Relaxed structures: R-3m SrCN2(01-12) on P63mc GaN(11-20)

4 cells of SrCN2(01-12) on 3 of GaN(11-20), with [01-1-1] along [1-100]; the film is strained by −0.4% and −1.7% in the plane and +0.8% along its normal. The learned potential PET-MAD placed the film on the substrate, for up to three pairs of terminations. DFT then relaxed up to 6 Å on each side of the interface, with the rest of the substrate held and the rest of the film rigid, and the same atoms of each slab alone.

The strained slab of R-3m SrCN2(01-12) alone (24 C, 48 N and 24 Sr atoms), relaxed in r2SCAN+rVV10:
96
Lattice="0 5.512 0 -15.5482 0 0 0 0 30.24" pbc="T T F"
N -12.65 1.202 6.922
N -8.763 1.202 6.922
N -4.875 1.202 6.922
N -0.989 1.202 6.922
C -0.989 2.35 7.335
C -12.65 2.35 7.336
C -8.763 2.35 7.336
C -4.876 2.35 7.336
Sr -14.593 5.167 7.356
Sr -10.706 5.168 7.356
Sr -6.819 5.168 7.356
Sr -2.932 5.168 7.356
N -12.65 3.514 7.759
N -8.763 3.515 7.759
N -4.876 3.515 7.759
N -0.989 3.514 7.759
N -14.593 5.307 9.91
N -10.706 5.307 9.91
N -6.818 5.307 9.91
N -2.931 5.307 9.91
C -14.592 0.908 10.431
C -10.705 0.908 10.431
C -6.818 0.908 10.431
C -2.931 0.908 10.431
Sr -12.649 3.656 10.397
Sr -8.762 3.656 10.397
Sr -4.875 3.656 10.397
Sr -0.988 3.656 10.397
N -14.592 2.022 10.95
N -10.705 2.022 10.95
N -6.818 2.022 10.95
N -2.931 2.022 10.95
N -12.647 3.919 13.02
N -8.76 3.919 13.02
N -4.872 3.919 13.02
N -0.985 3.919 13.02
Sr -14.59 2.273 13.553
Sr -10.703 2.273 13.553
Sr -6.816 2.273 13.553
Sr -2.929 2.273 13.553
C -12.647 5.029 13.553
C -8.759 5.029 13.553
C -4.872 5.029 13.553
C -0.985 5.029 13.553
N -12.646 0.627 14.085
N -8.759 0.627 14.085
N -4.872 0.627 14.085
N -0.985 0.627 14.085
N -14.59 2.513 16.164
N -10.703 2.513 16.164
N -6.816 2.513 16.164
N -2.929 2.513 16.164
Sr -12.646 0.867 16.696
Sr -8.759 0.867 16.696
Sr -4.872 0.867 16.696
Sr -0.985 0.867 16.696
C -14.59 3.623 16.696
C -10.703 3.623 16.696
C -6.816 3.623 16.696
C -2.929 3.623 16.696
N -14.59 4.733 17.229
N -10.703 4.733 17.229
N -6.816 4.733 17.229
N -2.929 4.733 17.229
N -12.647 1.102 19.309
N -8.76 1.102 19.309
N -4.873 1.102 19.309
N -0.986 1.102 19.309
C -12.647 2.214 19.826
C -8.76 2.214 19.826
C -4.873 2.214 19.826
C -0.986 2.214 19.826
Sr -14.589 4.975 19.861
Sr -10.702 4.975 19.861
Sr -6.815 4.975 19.861
Sr -2.928 4.975 19.861
N -12.647 3.328 20.337
N -8.76 3.328 20.337
N -4.873 3.328 20.337
N -0.986 3.328 20.337
N -14.585 5.118 22.511
N -10.698 5.118 22.511
N -6.811 5.118 22.511
N -2.924 5.118 22.511
C -14.586 0.768 22.938
C -10.699 0.768 22.938
C -6.812 0.768 22.938
C -2.925 0.768 22.938
Sr -12.642 3.464 22.897
Sr -8.754 3.464 22.897
Sr -4.867 3.464 22.897
Sr -0.98 3.464 22.897
N -14.586 1.918 23.339
N -10.699 1.918 23.339
N -6.812 1.918 23.339
N -2.925 1.918 23.339
